Relaxed structures from a DFT study of a free-standing (010) film of 6 cation layers cut from polar orthorhombic (Pca21) ZrO2; polar axis c, bare

They can include metastable forms, forms that only their symmetry keeps from distorting, and reference structures, such as a clean host or a free molecule. Many lattices were held, and may come from another functional. Learned potentials proposed many of the starting structures, and made any amorphous part.

A film (24 O and 12 Zr atoms), relaxed in r2SCAN+rVV10:
36
Lattice="5.0847 0 0 0 5.2732 0 0 0 28.3" pbc="T T F"
O 4.546 0.818 6.999
O 2.003 1.812 6.999
Zr 1.122 0.34 7.991
Zr 3.664 2.29 7.991
O 4.973 3.843 8.823
O 2.431 4.06 8.824
O 2.49 1.304 9.423
O 5.033 1.325 9.423
Zr 1.188 2.861 10.266
Zr 3.73 5.042 10.267
O 3.087 3.307 11.232
O 0.544 4.595 11.232
O 3.119 0.658 12.023
O 0.577 1.971 12.022
Zr 1.223 0.182 12.98
Zr 3.765 2.448 12.98
O 5.034 3.882 13.936
O 2.491 4.021 13.936
O 5.034 1.245 14.363
O 2.491 1.384 14.364
Zr 1.223 2.819 15.319
Zr 3.765 5.084 15.32
O 3.12 3.295 16.277
O 0.577 4.608 16.277
O 3.087 0.671 17.067
O 0.544 1.959 17.067
Zr 1.188 0.225 18.033
Zr 3.731 2.406 18.033
O 2.491 3.941 18.876
O 5.033 3.962 18.876
O 4.974 1.207 19.476
O 2.431 1.424 19.475
Zr 1.123 2.977 20.309
Zr 3.665 4.927 20.308
O 4.547 3.457 21.301
O 2.005 4.448 21.3

A film (24 O and 12 Zr atoms), relaxed in r2SCAN+rVV10:
36
Lattice="5.0847 0 0 0 5.2732 0 0 0 28.3" pbc="T T F"
O 4.545 0.806 6.985
O 2.003 1.799 6.985
Zr 1.122 0.328 7.977
Zr 3.664 2.277 7.977
O 4.972 3.83 8.81
O 2.43 4.047 8.81
O 2.489 1.291 9.409
O 5.031 1.313 9.41
Zr 1.187 2.848 10.252
Zr 3.73 5.029 10.252
O 3.086 3.294 11.218
O 0.544 4.582 11.218
O 3.119 0.645 12.008
O 0.577 1.958 12.008
Zr 1.223 0.17 12.965
Zr 3.765 2.434 12.965
O 5.035 3.868 13.922
O 2.493 4.01 13.922
O 5.033 1.231 14.348
O 2.491 1.374 14.348
Zr 1.222 2.808 15.305
Zr 3.764 5.071 15.305
O 3.116 3.285 16.267
O 0.574 4.595 16.267
O 3.074 0.657 17.046
O 0.531 1.951 17.046
Zr 1.179 0.217 18.022
Zr 3.721 2.392 18.023
O 2.394 3.93 18.864
O 4.937 3.953 18.864
O 2.491 1.302 19.471
O 5.034 1.308 19.471
Zr 1.226 2.96 20.303
Zr 3.769 4.925 20.303
O 2.84 3.484 21.314
O 0.298 4.4 21.315
